Relaxed structures from a DFT study of these cases:
- H2 adsorbed on TiN(111), with a full layer of O in the places of the next N, and H on one O in three, carrying the product of O-H* + RuCp2 → O-Ru(C5H5)* + CpH
- the reaction Ru(C5H5)* + H2 → RuH(C5H5)* + H* (with that H on an atom that held the fragment) on TiN(111), with a full layer of O in the places of the next N, and H on one O in three, carrying the product of O-H* + RuCp2 → O-Ru(C5H5)* + CpH
- the reaction Ru(C5H5)* + H2 → RuH* + CpH on TiN(111), with a full layer of O in the places of the next N, and H on one O in three, carrying the product of O-H* + RuCp2 → O-Ru(C5H5)* + CpH

They can include metastable forms and reference structures, such as a clean host or a free molecule. Learned potentials proposed many of the starting structures, and made any amorphous part.

A slab (H4N36O24RuTi48, net moment 0.9 μB), relaxed in r2SCAN+rVV10 with the first 48 atoms held:
113
Lattice="10.3475 0 0 -5.1737 8.9612 0 0 0 27.5" pbc="T T F"
O 1.725 0 6
O 6.898 0 6
O -0.862 1.494 6
O 4.312 1.494 6
O 1.725 2.987 6
O 6.898 2.987 6
O -0.862 4.481 6
O 4.312 4.481 6
O -3.449 5.974 6
O 1.725 5.974 6
O -0.862 7.468 6
O 4.312 7.468 6
Ti 3.449 0 6.95
Ti 8.623 0 6.95
Ti 0.862 1.494 6.95
Ti 6.036 1.494 6.95
Ti -1.725 2.987 6.95
Ti 3.449 2.987 6.95
Ti 0.862 4.481 6.95
Ti 6.036 4.481 6.95
Ti -1.725 5.974 6.95
Ti 3.449 5.974 6.95
Ti -4.312 7.468 6.95
Ti 0.862 7.468 6.95
N 0 0 8.17
N 5.174 0 8.17
N 2.587 1.494 8.17
N 7.761 1.494 8.17
N 0 2.987 8.17
N 5.174 2.987 8.17
N -2.587 4.481 8.17
N 2.587 4.481 8.17
N 0 5.974 8.17
N 5.174 5.974 8.17
N -2.587 7.468 8.17
N 2.587 7.468 8.17
Ti 1.725 0 9.389
Ti 6.898 0 9.389
Ti -0.862 1.494 9.389
Ti 4.312 1.494 9.389
Ti 1.725 2.987 9.389
Ti 6.898 2.987 9.389
Ti -0.862 4.481 9.389
Ti 4.312 4.481 9.389
Ti -3.449 5.974 9.389
Ti 1.725 5.974 9.389
Ti -0.862 7.468 9.389
Ti 4.312 7.468 9.389
N 3.451 0.002 10.613
N 0.861 1.496 10.613
N 6.034 1.493 10.611
N 3.45 2.985 10.611
N 8.622 2.985 10.61
N 0.856 4.476 10.609
N 6.035 4.478 10.611
N -1.728 5.982 10.611
N 3.448 5.973 10.61
N -4.303 7.469 10.61
N 0.865 7.467 10.613
N 3.449 8.953 10.61
Ti 2.583 1.497 11.837
Ti 7.766 1.48 11.819
Ti -0.015 2.987 11.842
Ti 5.168 2.976 11.832
Ti -2.579 4.486 11.817
Ti 2.573 4.478 11.819
Ti -0.007 5.972 11.842
Ti 5.175 5.984 11.818
Ti -2.58 7.479 11.849
Ti 2.594 7.454 11.841
Ti 0.006 8.96 11.837
Ti 5.176 8.954 11.842
N 6.894 0.005 13.071
N -0.852 1.502 13.057
N 4.314 1.497 13.076
N 1.731 2.986 13.071
N 6.889 2.985 13.054
N -0.848 4.465 13.059
N 4.314 4.471 13.054
N 1.727 5.988 13.058
N 6.897 5.972 13.066
N -0.88 7.467 13.067
N 4.291 7.472 13.059
N -3.441 8.946 13.067
Ti 8.643 0.081 14.24
Ti 0.906 1.419 14.247
Ti 8.572 2.982 14.231
Ti 0.922 4.538 14.241
Ti -1.673 5.901 14.242
Ti 3.471 5.927 14.232
Ti 0.776 7.468 14.247
Ti 5.947 7.476 14.242
Ti 3.478 0.05 14.267
Ti 6.031 1.485 14.324
Ti 3.444 2.978 14.323
Ti 6.048 4.503 14.264
O 10.337 0.007 15.255
O 2.582 1.498 15.264
O 7.754 1.503 15.261
O 5.172 2.982 15.318
O -2.5 4.438 15.322
O 2.599 4.48 15.261
O 0.011 5.968 15.255
O 5.093 6.028 15.322
O 0.006 8.959 15.264
O 0.015 2.979 15.373
O -2.605 7.437 15.37
O 2.573 7.477 15.373
H 0.003 2.987 16.336
H -2.725 7.227 16.314
H 2.587 7.472 16.335
Ru 6.13 4.638 16.588
H 6.842 5.868 17.343

A slab (H4N36O24RuTi48, net moment 1.1 μB), relaxed in r2SCAN+rVV10 with the first 48 atoms held:
113
Lattice="10.3475 0 0 -5.1737 8.9612 0 0 0 27.5" pbc="T T F"
O 1.725 0 6
O 6.898 0 6
O -0.862 1.494 6
O 4.312 1.494 6
O 1.725 2.987 6
O 6.898 2.987 6
O -0.862 4.481 6
O 4.312 4.481 6
O -3.449 5.974 6
O 1.725 5.974 6
O -0.862 7.468 6
O 4.312 7.468 6
Ti 3.449 0 6.95
Ti 8.623 0 6.95
Ti 0.862 1.494 6.95
Ti 6.036 1.494 6.95
Ti -1.725 2.987 6.95
Ti 3.449 2.987 6.95
Ti 0.862 4.481 6.95
Ti 6.036 4.481 6.95
Ti -1.725 5.974 6.95
Ti 3.449 5.974 6.95
Ti -4.312 7.468 6.95
Ti 0.862 7.468 6.95
N 0 0 8.17
N 5.174 0 8.17
N 2.587 1.494 8.17
N 7.761 1.494 8.17
N 0 2.987 8.17
N 5.174 2.987 8.17
N -2.587 4.481 8.17
N 2.587 4.481 8.17
N 0 5.974 8.17
N 5.174 5.974 8.17
N -2.587 7.468 8.17
N 2.587 7.468 8.17
Ti 1.725 0 9.389
Ti 6.898 0 9.389
Ti -0.862 1.494 9.389
Ti 4.312 1.494 9.389
Ti 1.725 2.987 9.389
Ti 6.898 2.987 9.389
Ti -0.862 4.481 9.389
Ti 4.312 4.481 9.389
Ti -3.449 5.974 9.389
Ti 1.725 5.974 9.389
Ti -0.862 7.468 9.389
Ti 4.312 7.468 9.389
N 3.451 0.004 10.607
N 0.857 1.498 10.612
N 6.037 1.494 10.615
N 3.453 2.987 10.61
N 8.622 2.987 10.62
N 0.856 4.476 10.611
N 6.037 4.479 10.615
N -1.727 5.977 10.614
N 3.451 5.97 10.607
N -4.303 7.468 10.608
N 0.869 7.467 10.608
N 3.447 8.957 10.614
Ti 2.576 1.496 11.819
Ti 7.764 1.489 11.84
Ti 0.005 2.988 11.838
Ti 5.182 2.986 11.849
Ti -2.583 4.484 11.839
Ti 2.577 4.477 11.82
Ti 0.002 5.979 11.829
Ti 5.17 5.998 11.823
Ti 2.598 7.45 11.833
Ti -2.577 7.485 11.834
Ti -0.001 8.936 11.823
Ti -5.171 8.955 11.828
N 6.892 0.002 13.063
N -0.868 1.518 13.085
N 4.32 1.5 13.055
N 1.733 2.986 13.071
N 6.898 2.986 13.081
N -0.868 4.454 13.085
N 4.321 4.471 13.054
N 1.732 5.985 13.057
N 6.892 5.97 13.064
N -0.876 7.466 13.056
N 4.297 7.468 13.056
N -3.441 8.948 13.058
Ti 8.691 0.011 14.231
Ti 3.493 0.072 14.238
Ti 0.898 1.42 14.236
Ti 0.898 4.551 14.236
Ti 3.493 5.901 14.237
Ti -1.656 5.96 14.231
Ti 0.793 7.478 14.235
Ti 5.966 7.454 14.235
Ti 6.04 1.484 14.315
Ti 3.399 2.987 14.304
Ti 8.524 2.985 14.319
Ti 6.039 4.489 14.314
O 7.763 1.319 15.345
O 2.586 1.494 15.254
O 5.112 2.985 15.301
O 2.585 4.477 15.254
O -2.585 4.651 15.345
O 0.012 5.982 15.257
O 5.177 5.974 15.265
O -5.163 8.95 15.258
O 0.003 8.958 15.265
O 0.021 2.986 15.367
O 2.59 7.44 15.372
O -2.584 7.492 15.371
H -0.031 2.985 16.331
Ru 7.043 2.986 16.312
H 2.587 7.449 16.334
H -2.589 7.479 16.334
H 8.385 2.99 17.185
